Relaxed structures from a DFT study of a C vacancy near the interface of SiO2 on 4H-SiC(11-20)

They can include metastable forms and reference structures, such as a clean host or a free molecule. Learned potentials proposed many of the starting structures, and made any amorphous part.

A periodic cell (C79H4O57Si106), relaxed in r2SCAN:
246
Lattice="10.6618 0 0 0 10.0772 0 0.455 0.5969 26.1351" pbc="T T T"
C 8.099 2.12 0.531
Si 2.796 0.159 0.641
C 2.817 2.079 0.592
C 6.409 9.526 0.626
Si 8.115 0.218 0.724
Si 4.569 5.191 0.725
C 4.549 7.081 0.663
Si 6.342 7.628 0.667
Si 1.013 2.634 0.778
Si 6.324 2.728 0.775
C 0.931 4.534 0.786
C 6.335 4.601 0.822
Si 9.92 5.357 0.791
C 10.05 7.225 0.752
C 1.085 9.518 0.815
Si 1.173 7.675 0.905
Si 9.015 2.737 2.145
Si 5.434 0.153 2.17
Si 3.687 2.667 2.192
C 3.681 4.55 2.245
C 7.279 7.111 2.222
Si 9.052 7.778 2.243
C 3.659 9.615 2.214
C 9.013 9.666 2.242
Si 0.12 0.178 2.301
C 5.452 2.041 2.263
C 0.112 2.058 2.275
C 9.028 4.627 2.275
Si 1.91 5.17 2.296
Si 7.25 5.227 2.312
Si 3.722 7.71 2.258
C 1.983 7.044 2.387
C 2.78 2.049 3.743
C 8.123 2.103 3.727
C 6.354 9.618 3.72
Si 2.788 0.159 3.779
Si 8.113 0.21 3.759
Si 1.003 2.689 3.797
Si 6.34 2.685 3.788
C 1.017 4.565 3.819
C 6.355 4.572 3.82
Si 4.582 5.179 3.787
Si 9.914 5.228 3.811
C 4.638 7.077 3.766
C 9.924 7.128 3.792
Si 6.396 7.733 3.765
Si 1.043 7.727 3.856
C 1.009 9.621 3.904
Si 5.466 0.161 5.283
C 5.452 2.05 5.319
C 0.097 2.119 5.325
Si 3.66 2.632 5.305
Si 8.996 2.733 5.298
C 3.69 4.534 5.327
C 9.025 4.621 5.344
Si 1.929 5.184 5.336
Si 7.247 5.223 5.341
C 1.976 7.06 5.323
C 7.274 7.116 5.318
Si 3.739 7.694 5.287
Si 9.049 7.764 5.326
C 3.722 9.575 5.269
C 8.961 9.645 5.305
Si 10.691 0.258 5.48
Si 8.082 0.185 6.841
C 2.734 1.944 6.834
C 8.112 2.083 6.837
C 4.6 7.083 6.843
Si 6.368 7.728 6.844
C 6.33 9.614 6.832
Si 2.793 10.016 6.838
Si 1.001 2.694 6.864
Si 6.336 2.69 6.855
C 1.043 4.58 6.872
C 6.357 4.577 6.867
Si 4.582 5.185 6.855
Si 9.953 5.263 6.862
C 10.018 7.211 6.853
Si 1.252 7.785 6.868
Si 10.685 0.262 8.234
C 5.449 2.054 8.39
C 10.757 2.124 8.409
Si 3.658 2.635 8.364
Si 8.993 2.73 8.379
C 3.693 4.536 8.383
C 9.029 4.62 8.38
Si 1.933 5.19 8.408
Si 7.251 5.223 8.391
C 1.974 7.068 8.426
C 7.273 7.115 8.372
Si 3.736 7.697 8.399
Si 9.051 7.759 8.379
C 3.717 9.578 8.404
C 8.96 9.637 8.376
Si 5.463 10.241 8.38
C 0.995 9.632 9.802
C 2.775 2.048 9.904
C 8.11 2.081 9.918
Si 1.005 2.697 9.949
Si 6.334 2.689 9.934
C 1.031 4.58 9.943
C 6.367 4.575 9.929
Si 4.591 5.184 9.924
Si 9.922 5.223 9.92
C 4.621 7.076 9.911
C 9.933 7.117 9.914
Si 1.04 7.738 9.903
Si 6.385 7.729 9.915
C 6.344 9.619 9.923
Si 2.78 10.235 9.893
Si 8.108 10.262 9.918
Si 3.661 2.677 11.432
C 1.931 7.115 11.447
C 7.291 7.107 11.443
Si 3.71 7.71 11.424
C 3.665 9.601 11.444
C 9.005 9.629 11.439
Si 10.775 10.264 11.412
C 5.438 2.068 11.478
C 10.767 2.082 11.5
Si 8.999 2.7 11.455
C 3.695 4.56 11.46
C 9.038 4.586 11.451
Si 1.931 5.217 11.471
Si 7.26 5.21 11.462
Si 9.058 7.742 11.453
Si 5.432 10.252 11.45
C 2.732 2.035 12.914
C 4.651 7.037 12.899
C 8.081 2.053 12.987
Si 6.327 2.691 13.035
C 1.081 4.626 13.044
C 6.379 4.573 13.017
Si 4.597 5.16 13.004
Si 9.951 5.237 12.967
C 9.956 7.119 12.998
Si 1.075 7.748 12.998
Si 6.386 7.741 12.952
C 0.993 9.624 12.963
C 6.301 9.632 12.982
Si 2.76 10.233 12.979
Si 8.081 10.233 12.976
Si 1.016 2.727 13.055
Si 3.564 2.595 14.439
Si 8.97 2.736 14.437
Si 3.859 7.682 14.397
C 9.036 4.615 14.475
Si 7.285 5.303 14.497
C 2.075 7.21 14.525
C 7.262 7.164 14.501
Si 9.022 7.706 14.524
C 3.717 9.524 14.476
C 8.985 9.562 14.454
Si 10.693 10.222 14.479
C 5.353 2.041 14.564
C 10.714 2.039 14.576
C 3.723 4.5 14.591
Si 1.991 5.329 14.596
Si 5.446 10.223 14.578
H 8.5 9.945 15.361
H 2.865 2.081 15.633
O 4.759 7.263 15.735
O 0.961 5.057 15.825
O 0.567 9.47 15.827
O 3.066 9.475 15.81
O 6.197 9.467 15.835
O 5.467 2.693 15.879
O 6.435 5.007 15.861
Si 10.015 5.316 15.914
O 9.703 6.928 15.85
O 8.444 2.342 15.958
O 0.331 2.424 15.988
Si 4.986 4.286 15.993
Si 6.296 7.82 15.975
Si 1.784 8.409 15.953
Si 9.678 2.803 16.939
O 9.599 4.424 17.216
O 1.647 7.617 17.346
O 4.359 4.615 17.432
O 6.941 7.486 17.432
O 9.671 2.065 18.341
Si 1.731 7.797 18.947
Si 7.168 8.118 18.923
Si 4.555 4.283 18.994
O 8.613 8.866 18.981
O 5.862 9.055 19.149
O 3.311 8.041 19.209
O 3.994 2.82 19.298
O 6.121 4.321 19.366
O 0.634 8.923 19.358
O 3.72 10.436 19.623
O 1.403 6.476 19.835
Si 9.314 2.114 19.915
O 3.755 5.333 19.9
Si 4.41 9.024 19.855
Si 9.838 9.209 20.01
O 7.763 2.451 20.162
O 7.198 7.08 20.157
Si 3.302 1.745 20.253
O 1.709 1.985 20.256
O 9.687 0.663 20.47
O 10.17 3.21 20.731
Si 6.874 3.696 20.658
Si 2.469 5.708 20.797
Si 0.992 2.979 21.311
O 7.741 4.863 21.343
O 1.754 4.399 21.401
O 9.736 8.405 21.4
O 4.597 8.646 21.415
Si 7.182 6.35 21.602
O 3.717 1.781 21.811
O 5.804 3.245 21.759
O 3.02 6.614 22.028
O 5.664 6.363 22.182
Si 4.412 7.371 22.392
Si 5 2.206 22.677
O 8.126 6.998 22.745
O 1.008 2.304 22.794
Si 8.999 8.355 22.831
O 5.903 0.922 22.994
O 7.993 9.576 23.139
Si 7.194 0.659 23.933
O 8.078 2.025 23.939
O 4.404 7.902 23.916
O 4.535 2.898 24.048
O 10.145 8.293 23.982
O 10.038 3.778 24.055
Si 0.856 3.137 24.171
O 2.224 4.021 24.348
O 7.59 4.563 24.443
Si 8.642 3.305 24.754
Si 3.636 3.664 25.131
Si 3.958 8.356 25.388
Si 10.297 8.984 25.43
O 6.471 10.47 25.39
O 4.316 5.093 25.54
Si 7.766 5.797 25.511
O 7.447 7.421 25.47
O 3.86 9.995 25.497
O 9.13 10.107 25.536
O 0.753 2.458 25.643
O 0.943 9.981 25.595
H 6.011 2.885 25.746
O 9.376 5.656 25.689
O 2.467 7.755 25.714
H 1.912 5.524 26.049

A periodic cell (C79H4O57Si106, charge +3, net moment 1 μB), relaxed in r2SCAN:
246
Lattice="10.6618 0 0 0 10.0772 0 0.455 0.5969 26.1351" pbc="T T T"
C 8.103 2.123 0.514
Si 2.806 0.171 0.599
C 2.827 2.088 0.574
Si 6.339 7.635 0.642
C 6.415 9.529 0.601
Si 8.114 0.226 0.689
Si 1.024 2.646 0.74
Si 6.332 2.737 0.744
Si 4.572 5.2 0.696
C 4.549 7.088 0.654
C 10.05 7.232 0.736
C 1.09 9.52 0.748
C 0.932 4.542 0.767
C 6.336 4.607 0.799
Si 9.92 5.364 0.759
Si 1.173 7.676 0.872
Si 5.447 0.164 2.137
Si 9.017 2.743 2.107
Si 0.113 0.193 2.19
C 5.462 2.05 2.248
Si 3.702 2.682 2.155
C 3.684 4.564 2.23
C 7.267 7.12 2.215
Si 3.72 7.721 2.232
Si 9.041 7.779 2.21
C 3.673 9.626 2.192
C 9.01 9.669 2.224
C 0.12 2.07 2.252
C 9.025 4.631 2.256
Si 1.914 5.173 2.263
Si 7.246 5.234 2.282
C 1.982 7.044 2.37
Si 2.808 0.186 3.722
Si 8.115 0.214 3.727
C 2.795 2.071 3.731
C 8.133 2.1 3.716
Si 6.38 7.737 3.748
C 6.351 9.624 3.725
Si 1.023 2.697 3.761
Si 6.347 2.696 3.761
C 1.015 4.575 3.811
C 6.348 4.583 3.805
Si 4.578 5.208 3.76
Si 9.904 5.22 3.782
C 4.609 7.109 3.773
C 9.913 7.123 3.778
Si 1.026 7.718 3.799
C 1.036 9.611 3.769
Si 10.728 0.227 5.176
Si 5.475 0.184 5.276
C 0.129 2.068 5.322
C 5.46 2.07 5.312
Si 3.687 2.695 5.263
Si 8.995 2.709 5.28
C 3.685 4.584 5.315
C 9.019 4.592 5.326
Si 1.914 5.193 5.322
Si 7.236 5.217 5.321
C 1.923 7.122 5.343
C 7.254 7.114 5.309
Si 3.715 7.722 5.299
Si 9.02 7.732 5.293
C 3.672 9.614 5.289
C 9.017 9.626 5.309
Si 2.901 0.209 6.832
Si 8.121 0.19 6.835
C 2.788 2.064 6.833
C 8.122 2.076 6.836
Si 6.341 2.7 6.846
Si 4.58 5.211 6.847
C 4.586 7.108 6.843
Si 6.365 7.732 6.838
C 6.351 9.624 6.832
Si 1.015 2.692 6.854
C 1.022 4.578 6.87
C 6.353 4.585 6.865
Si 9.903 5.198 6.855
C 9.91 7.128 6.855
Si 1.032 7.578 6.871
C 5.455 2.07 8.395
C 10.79 2.069 8.401
Si 3.682 2.696 8.388
Si 8.996 2.701 8.38
C 3.689 4.582 8.392
C 9.023 4.587 8.395
Si 1.916 5.193 8.41
Si 7.241 5.215 8.394
C 1.923 7.118 8.41
C 7.252 7.111 8.383
Si 3.711 7.721 8.377
Si 9.021 7.727 8.402
C 3.67 9.613 8.382
C 9.02 9.618 8.369
Si 5.474 10.258 8.375
Si 10.744 0.212 8.48
C 2.785 2.065 9.911
C 8.12 2.073 9.928
Si 6.343 2.698 9.937
C 1.027 4.585 9.948
C 6.359 4.583 9.939
Si 4.585 5.211 9.934
Si 9.912 5.214 9.934
C 4.59 7.106 9.908
C 9.921 7.11 9.929
Si 6.369 7.728 9.923
C 1.022 9.62 9.928
C 6.345 9.621 9.921
Si 2.798 10.255 9.933
Si 8.12 10.26 9.935
Si 1.018 2.701 9.966
Si 1.026 7.726 9.952
Si 3.666 2.695 11.441
Si 3.705 7.719 11.443
C 5.439 2.068 11.485
C 10.771 2.089 11.52
Si 8.997 2.704 11.473
C 3.696 4.573 11.47
C 9.034 4.586 11.468
Si 1.929 5.219 11.492
Si 7.258 5.213 11.471
C 1.93 7.113 11.47
C 7.28 7.108 11.453
Si 9.051 7.737 11.478
C 3.68 9.611 11.466
C 9.007 9.629 11.461
Si 5.446 10.252 11.47
Si 10.775 10.271 11.498
C 2.739 2.047 12.922
C 4.65 7.05 12.917
C 8.072 2.049 13.017
Si 6.331 2.703 13.007
C 6.373 4.57 13.033
Si 4.598 5.172 13.016
Si 9.95 5.241 12.992
C 9.956 7.124 13.017
Si 6.393 7.733 12.976
Si 1.074 7.754 13.03
C 1.003 9.631 13.016
C 6.313 9.628 12.999
Si 2.767 10.247 13.003
Si 8.091 10.228 13.008
Si 1.009 2.742 13.08
C 1.084 4.635 13.061
Si 3.532 2.631 14.446
Si 3.875 7.678 14.434
Si 8.975 2.742 14.47
C 9.042 4.617 14.494
Si 7.299 5.296 14.517
C 2.087 7.233 14.547
C 7.263 7.152 14.522
C 3.717 9.555 14.52
C 8.991 9.561 14.485
Si 10.699 10.23 14.533
C 5.357 2.022 14.64
C 10.721 2.046 14.598
C 3.728 4.509 14.605
Si 1.988 5.346 14.62
Si 9.025 7.704 14.557
Si 5.501 10.19 14.61
H 8.507 9.944 15.393
H 2.876 2.088 15.652
O 0.966 5.071 15.842
O 4.768 7.251 15.758
O 3.075 9.497 15.814
O 5.502 2.677 15.859
O 6.442 4.96 15.869
O 9.712 6.93 15.868
O 6.22 9.442 15.866
O 0.577 9.487 15.876
O 8.449 2.34 15.978
O 0.334 2.447 15.994
Si 4.968 4.318 16.022
Si 10.018 5.318 15.952
Si 6.314 7.792 16.023
Si 1.784 8.418 16.003
Si 9.682 2.797 16.977
O 9.598 4.42 17.236
O 4.331 4.583 17.445
O 1.667 7.599 17.362
O 6.961 7.434 17.451
O 9.69 2.037 18.354
Si 4.543 4.259 19.027
Si 1.733 7.779 18.981
Si 7.176 8.093 18.95
O 8.617 8.842 18.97
O 5.86 9.023 19.125
O 3.314 8.019 19.216
O 3.979 2.795 19.289
O 6.118 4.304 19.347
O 0.633 8.907 19.355
O 3.731 10.414 19.621
Si 9.31 2.085 19.932
O 3.747 5.318 19.911
O 1.396 6.454 19.851
Si 4.419 9.001 19.859
Si 9.835 9.184 20.011
O 7.757 2.429 20.137
O 1.697 1.957 20.245
O 7.199 7.063 20.18
Si 3.29 1.716 20.251
O 9.676 0.633 20.482
Si 6.876 3.674 20.642
O 10.162 3.186 20.743
Si 2.46 5.685 20.817
Si 0.989 2.951 21.306
O 7.743 4.833 21.338
O 1.754 4.369 21.409
O 9.719 8.361 21.387
O 4.621 8.616 21.412
Si 7.18 6.314 21.617
O 5.792 3.223 21.729
O 3.697 1.767 21.811
O 3.017 6.596 22.041
O 5.66 6.318 22.189
Si 4.419 7.34 22.385
Si 4.992 2.192 22.655
O 1.008 2.272 22.791
O 8.115 6.965 22.768
Si 8.988 8.324 22.817
O 5.893 0.906 22.977
O 7.994 9.553 23.14
Si 7.187 0.647 23.9
O 8.075 2.011 23.923
O 4.425 7.883 23.91
O 4.548 2.896 24.034
O 10.043 3.775 24.045
O 10.142 8.266 23.966
Si 0.855 3.121 24.149
O 2.217 4.015 24.343
O 7.583 4.555 24.427
Si 8.64 3.3 24.712
Si 3.643 3.671 25.094
Si 3.965 8.354 25.361
Si 10.307 8.98 25.387
O 6.474 10.473 25.375
O 4.312 5.1 25.525
Si 7.767 5.803 25.474
O 7.449 7.428 25.461
O 0.976 9.956 25.532
O 3.875 9.993 25.478
O 9.161 10.117 25.527
O 0.753 2.448 25.635
H 6.008 2.876 25.73
O 9.375 5.661 25.668
O 2.479 7.742 25.706
H 1.913 5.533 26.029

A periodic cell (C79H4O57Si106, charge +4), relaxed in r2SCAN:
246
Lattice="10.6618 0 0 0 10.0772 0 0.455 0.5969 26.1351" pbc="T T T"
C 8.101 2.123 0.511
Si 2.81 0.176 0.593
C 2.826 2.091 0.57
Si 6.343 7.624 0.637
C 6.408 9.536 0.585
Si 8.128 0.231 0.689
Si 1.023 2.646 0.732
Si 6.331 2.738 0.741
Si 4.571 5.199 0.689
C 4.548 7.092 0.652
C 10.048 7.231 0.735
C 1.087 9.527 0.738
C 0.932 4.543 0.763
C 6.335 4.609 0.792
Si 9.918 5.359 0.755
Si 1.171 7.666 0.87
Si 5.446 0.168 2.141
Si 9.017 2.74 2.112
Si 0.112 0.19 2.195
C 0.12 2.068 2.247
C 5.461 2.054 2.246
Si 3.699 2.684 2.152
C 3.683 4.567 2.228
C 7.266 7.124 2.212
Si 3.722 7.724 2.231
Si 9.041 7.777 2.213
C 3.673 9.628 2.188
C 9.008 9.669 2.226
C 9.024 4.631 2.253
Si 1.912 5.173 2.259
Si 7.244 5.232 2.278
C 1.982 7.048 2.368
Si 2.808 0.189 3.721
Si 8.113 0.215 3.732
C 2.795 2.073 3.729
C 8.132 2.1 3.716
Si 6.377 7.738 3.75
C 6.35 9.626 3.724
Si 1.023 2.697 3.76
Si 6.347 2.698 3.762
C 1.013 4.575 3.809
C 6.346 4.586 3.802
Si 4.576 5.21 3.759
Si 9.904 5.22 3.783
C 4.608 7.111 3.772
C 9.912 7.123 3.777
Si 1.026 7.72 3.801
C 1.035 9.612 3.767
Si 10.73 0.227 5.181
Si 5.473 0.185 5.277
C 0.128 2.069 5.321
C 5.459 2.072 5.311
Si 3.686 2.698 5.263
Si 8.995 2.71 5.282
C 3.684 4.585 5.314
C 9.017 4.593 5.325
Si 1.913 5.194 5.321
Si 7.235 5.219 5.32
C 1.922 7.123 5.342
C 7.253 7.116 5.308
Si 3.713 7.724 5.3
Si 9.018 7.733 5.295
C 3.671 9.615 5.288
C 9.016 9.626 5.309
Si 2.899 0.211 6.832
Si 8.119 0.191 6.836
C 2.787 2.065 6.831
C 8.12 2.077 6.836
Si 6.341 2.702 6.846
Si 4.579 5.214 6.847
C 4.585 7.11 6.844
Si 6.363 7.734 6.839
C 6.349 9.625 6.832
Si 1.014 2.694 6.854
C 1.02 4.579 6.87
C 6.351 4.586 6.864
Si 9.902 5.2 6.855
C 9.909 7.129 6.855
Si 1.03 7.578 6.871
C 5.453 2.071 8.394
C 10.788 2.071 8.4
Si 3.68 2.698 8.387
Si 8.995 2.703 8.38
C 3.687 4.584 8.392
C 9.02 4.588 8.396
Si 1.915 5.195 8.409
Si 7.24 5.218 8.393
C 1.921 7.121 8.411
C 7.25 7.113 8.383
Si 3.709 7.723 8.378
Si 9.019 7.728 8.403
C 3.668 9.614 8.382
C 9.018 9.62 8.37
Si 5.471 10.259 8.376
Si 10.741 0.215 8.483
C 2.783 2.067 9.91
C 8.117 2.074 9.929
Si 6.342 2.701 9.934
C 1.026 4.587 9.949
C 6.357 4.584 9.94
Si 4.583 5.215 9.933
Si 9.911 5.217 9.933
C 4.589 7.107 9.909
C 9.92 7.112 9.93
Si 6.367 7.73 9.923
C 1.021 9.623 9.929
C 6.344 9.622 9.921
Si 2.796 10.257 9.933
Si 8.118 10.261 9.936
Si 1.016 2.704 9.964
Si 1.024 7.728 9.953
Si 3.663 2.697 11.438
Si 3.704 7.721 11.445
C 5.435 2.069 11.486
C 10.768 2.091 11.519
Si 8.995 2.707 11.471
C 3.695 4.575 11.472
C 9.032 4.587 11.469
Si 1.928 5.222 11.492
Si 7.259 5.216 11.47
C 1.929 7.115 11.471
C 7.279 7.109 11.454
Si 9.051 7.739 11.479
C 3.679 9.612 11.468
C 9.006 9.631 11.461
Si 5.444 10.253 11.47
Si 10.773 10.273 11.497
C 2.735 2.048 12.923
C 4.651 7.054 12.921
C 8.073 2.049 13.021
Si 6.333 2.703 13
C 6.372 4.568 13.035
Si 4.598 5.171 13.018
Si 9.95 5.245 12.995
C 9.955 7.128 13.019
Si 6.396 7.733 12.978
Si 1.073 7.756 13.029
C 1.001 9.633 13.017
C 6.313 9.629 13
Si 2.764 10.249 13.001
Si 8.093 10.23 13.01
Si 1.006 2.746 13.075
C 1.083 4.637 13.062
Si 3.527 2.632 14.447
Si 3.882 7.669 14.444
Si 8.973 2.748 14.474
C 9.044 4.622 14.498
Si 7.302 5.297 14.52
C 2.09 7.241 14.55
C 7.264 7.154 14.526
C 3.71 9.565 14.531
C 8.99 9.566 14.489
Si 10.702 10.232 14.535
C 10.722 2.05 14.6
C 3.729 4.508 14.607
Si 1.992 5.345 14.62
Si 9.028 7.705 14.561
Si 5.514 10.186 14.614
C 5.345 2.018 14.653
H 8.509 9.95 15.398
H 2.871 2.089 15.655
O 0.97 5.078 15.842
O 4.77 7.255 15.768
O 3.079 9.504 15.81
O 5.517 2.678 15.857
O 6.441 4.961 15.869
O 9.718 6.935 15.87
O 6.224 9.44 15.87
O 0.581 9.498 15.88
O 8.454 2.341 15.982
O 0.337 2.45 15.986
Si 4.969 4.315 16.03
Si 10.021 5.323 15.957
Si 6.32 7.791 16.033
Si 1.78 8.423 16.012
Si 9.685 2.8 16.983
O 9.604 4.422 17.239
O 4.329 4.585 17.448
O 1.672 7.602 17.365
O 6.969 7.428 17.457
O 9.704 2.032 18.354
Si 4.543 4.253 19.031
Si 1.739 7.774 18.989
Si 7.181 8.092 18.957
O 8.623 8.839 18.97
O 5.863 9.02 19.124
O 3.321 8.009 19.216
O 3.985 2.784 19.28
O 6.118 4.301 19.346
O 0.638 8.904 19.36
O 3.727 10.405 19.62
Si 9.315 2.08 19.932
O 3.746 5.305 19.922
O 1.399 6.448 19.852
Si 4.422 8.996 19.859
Si 9.839 9.181 20.012
O 7.76 2.424 20.125
Si 3.288 1.711 20.243
O 1.697 1.96 20.238
O 7.203 7.064 20.188
O 9.679 0.629 20.485
Si 6.881 3.668 20.636
O 10.161 3.182 20.745
Si 2.458 5.679 20.823
Si 0.989 2.948 21.303
O 7.746 4.825 21.337
O 1.749 4.367 21.42
O 9.717 8.357 21.389
O 4.626 8.61 21.412
Si 7.181 6.305 21.618
O 5.803 3.21 21.729
O 3.694 1.767 21.806
O 3.017 6.592 22.045
O 5.663 6.31 22.195
Si 4.422 7.334 22.381
Si 4.988 2.189 22.647
O 1.008 2.264 22.788
O 8.117 6.953 22.776
Si 8.987 8.312 22.814
O 5.881 0.896 22.98
O 7.989 9.538 23.153
Si 7.182 0.643 23.885
O 8.072 2.002 23.927
O 4.43 7.881 23.908
O 4.55 2.894 24.031
O 10.041 3.771 24.041
O 10.142 8.259 23.966
Si 0.855 3.116 24.141
O 2.214 4.014 24.343
O 7.58 4.548 24.423
Si 8.64 3.297 24.703
Si 3.642 3.673 25.085
Si 3.964 8.353 25.353
Si 10.302 8.968 25.385
O 6.473 10.496 25.384
O 4.312 5.101 25.52
Si 7.769 5.8 25.462
O 7.451 7.427 25.456
O 0.978 9.952 25.538
O 3.879 9.994 25.475
O 9.172 10.121 25.53
O 0.751 2.445 25.629
H 6.012 2.869 25.725
O 9.375 5.662 25.662
O 2.476 7.747 25.701
H 1.912 5.532 26.023

A periodic cell (C79H4O57Si106), relaxed in r2SCAN:
246
Lattice="10.6618 0 0 0 10.0772 0 0.455 0.5969 26.1351" pbc="T T T"
C 8.132 2.15 0.515
Si 2.842 0.193 0.593
C 2.853 2.117 0.57
C 6.461 9.552 0.609
Si 8.156 0.247 0.709
Si 4.596 5.226 0.712
C 4.579 7.115 0.656
C 10.076 7.261 0.744
Si 6.372 7.659 0.661
C 1.118 9.553 0.729
Si 1.049 2.679 0.757
Si 6.358 2.761 0.758
C 0.96 4.574 0.777
C 6.361 4.632 0.809
Si 9.945 5.391 0.784
Si 1.2 7.711 0.9
Si 9.047 2.767 2.129
Si 0.16 0.218 2.192
Si 5.501 0.186 2.153
C 0.148 2.103 2.248
C 5.491 2.073 2.246
Si 3.726 2.709 2.168
C 3.707 4.593 2.232
C 7.291 7.143 2.224
Si 3.747 7.752 2.247
Si 9.07 7.807 2.238
C 3.727 9.655 2.159
C 9.055 9.695 2.226
C 9.047 4.657 2.266
Si 1.935 5.212 2.291
Si 7.268 5.259 2.305
C 2.007 7.08 2.393
Si 2.848 0.205 3.692
C 2.818 2.101 3.718
C 8.161 2.115 3.712
C 6.419 9.649 3.727
C 1.079 9.653 3.701
Si 8.205 0.225 3.774
Si 1.041 2.742 3.775
Si 6.375 2.712 3.773
C 1.038 4.625 3.825
C 6.363 4.604 3.809
Si 4.591 5.242 3.778
Si 9.924 5.249 3.809
C 4.621 7.14 3.782
C 9.932 7.15 3.792
Si 1.048 7.773 3.844
Si 6.4 7.765 3.771
C 3.732 9.648 5.229
Si 5.496 0.195 5.266
Si 0.34 0.266 5.285
C 0.151 2.127 5.292
C 5.476 2.089 5.298
Si 3.7 2.735 5.268
Si 9.03 2.713 5.282
C 3.683 4.629 5.31
C 9.024 4.596 5.329
Si 7.253 5.23 5.337
C 7.268 7.132 5.315
Si 3.694 7.768 5.32
Si 9.052 7.755 5.335
C 9.143 9.649 5.347
Si 1.9 5.27 5.375
C 1.878 7.223 5.436
Si 2.718 0.252 6.652
Si 8.151 0.168 6.845
C 2.814 2.119 6.801
C 8.131 2.06 6.822
Si 1.026 2.695 6.849
Si 6.353 2.69 6.846
C 4.576 7.114 6.845
Si 6.354 7.731 6.846
C 6.358 9.62 6.816
C 1.014 4.582 6.887
C 6.352 4.579 6.861
Si 4.577 5.219 6.857
Si 9.899 5.196 6.876
C 9.865 7.078 6.886
Si 0.921 7.792 7.062
C 3.574 9.614 8.292
Si 5.411 10.239 8.338
C 0.148 1.942 8.352
C 5.451 2.053 8.379
Si 9.024 2.631 8.374
Si 3.68 2.68 8.367
C 9.018 4.532 8.399
C 3.684 4.566 8.39
Si 1.904 5.18 8.425
Si 7.235 5.179 8.403
C 7.214 7.073 8.394
Si 3.659 7.721 8.37
Si 8.974 7.692 8.413
C 8.956 9.574 8.406
Si 10.775 10.016 8.404
C 1.907 7.06 8.463
C 2.78 2.029 9.892
C 8.108 2.035 9.92
Si 1 2.62 9.931
Si 6.33 2.661 9.934
C 1.008 4.52 9.947
C 6.341 4.551 9.938
Si 4.565 5.188 9.93
Si 9.9 5.168 9.933
C 4.559 7.087 9.903
C 9.899 7.068 9.938
Si 6.329 7.706 9.921
C 6.288 9.596 9.903
Si 2.756 10.215 9.897
Si 8.08 10.221 9.927
Si 1.016 7.683 9.986
C 0.994 9.569 9.991
Si 3.65 2.65 11.432
C 7.249 7.078 11.449
Si 3.675 7.683 11.439
C 3.645 9.574 11.444
C 5.427 2.038 11.479
C 10.752 2.042 11.508
Si 8.983 2.659 11.465
C 3.678 4.532 11.464
C 9.012 4.547 11.466
Si 1.907 5.162 11.492
Si 7.234 5.179 11.471
C 1.906 7.055 11.498
Si 9.021 7.702 11.474
C 8.968 9.589 11.464
Si 5.408 10.223 11.454
Si 10.747 10.224 11.498
C 2.714 2.005 12.913
C 4.622 7.007 12.911
C 8.062 2.017 13.001
Si 6.308 2.659 13.042
C 6.355 4.542 13.027
Si 4.573 5.13 13.013
Si 9.925 5.198 12.983
C 9.925 7.082 13.02
Si 1.046 7.709 13.038
Si 6.356 7.71 12.963
C 0.968 9.586 13.034
C 6.274 9.601 12.99
Si 2.735 10.202 12.987
Si 8.053 10.197 12.999
Si 0.994 2.689 13.065
C 1.055 4.584 13.064
Si 3.542 2.564 14.441
Si 3.83 7.65 14.412
Si 8.949 2.7 14.452
C 9.011 4.58 14.491
Si 7.261 5.271 14.507
C 7.234 7.132 14.511
Si 8.992 7.673 14.543
C 3.693 9.492 14.482
C 8.958 9.529 14.482
Si 10.669 10.185 14.534
C 5.33 2.01 14.57
C 10.695 2.004 14.593
C 3.699 4.467 14.599
Si 1.966 5.293 14.616
C 2.049 7.175 14.555
Si 5.419 10.193 14.584
H 8.464 9.905 15.386
H 2.841 2.048 15.632
O 0.933 5.027 15.844
O 4.733 7.237 15.751
O 6.171 9.44 15.842
O 3.023 9.461 15.805
O 5.445 2.663 15.885
O 6.41 4.977 15.871
Si 9.988 5.284 15.93
O 9.672 6.894 15.869
O 0.525 9.433 15.891
O 8.428 2.305 15.976
O 0.316 2.406 15.999
Si 4.963 4.254 15.999
Si 6.271 7.793 15.985
Si 1.756 8.381 15.977
Si 9.662 2.774 16.952
O 9.572 4.393 17.233
O 4.335 4.593 17.436
O 6.928 7.467 17.439
O 1.645 7.583 17.367
O 9.675 2.034 18.353
Si 7.164 8.114 18.921
Si 4.552 4.282 18.998
Si 1.726 7.792 18.963
O 8.61 8.863 18.972
O 5.859 9.054 19.143
O 3.306 8.038 19.219
O 4.012 2.814 19.316
O 6.123 4.338 19.355
O 0.631 8.925 19.358
O 3.721 10.431 19.631
Si 9.311 2.103 19.923
O 3.747 5.33 19.9
O 1.395 6.48 19.862
Si 4.412 9.019 19.858
Si 9.832 9.203 20.006
O 7.762 2.458 20.153
O 7.197 7.086 20.161
Si 3.309 1.741 20.263
O 1.716 1.984 20.258
O 9.671 0.651 20.486
Si 6.879 3.707 20.644
O 10.172 3.197 20.737
Si 2.468 5.706 20.808
Si 0.996 2.975 21.312
O 7.752 4.868 21.335
O 1.753 4.397 21.405
O 9.73 8.386 21.389
O 4.609 8.638 21.415
Si 7.184 6.351 21.602
O 5.802 3.26 21.738
O 3.725 1.777 21.822
O 3.026 6.609 22.038
O 5.665 6.347 22.177
Si 4.421 7.363 22.392
Si 5.015 2.22 22.669
O 1.024 2.304 22.796
O 8.113 7.01 22.752
Si 9.002 8.357 22.824
O 5.929 0.945 22.984
O 8.019 9.597 23.134
Si 7.223 0.688 23.918
O 8.108 2.054 23.92
O 4.428 7.897 23.913
O 4.563 2.927 24.037
O 10.069 3.807 24.043
O 10.151 8.289 23.97
Si 0.883 3.158 24.16
O 2.249 4.049 24.33
O 7.62 4.592 24.432
Si 8.672 3.333 24.739
Si 3.665 3.702 25.113
Si 3.988 8.376 25.378
Si 10.338 9.007 25.399
O 6.511 10.503 25.38
O 4.343 5.131 25.523
Si 7.796 5.827 25.501
O 7.478 7.452 25.465
O 1.015 9.972 25.498
O 3.9 10.017 25.453
O 9.197 10.154 25.523
O 0.785 2.484 25.633
H 6.044 2.917 25.73
O 9.405 5.686 25.679
O 2.505 7.766 25.725
H 1.941 5.574 26.044
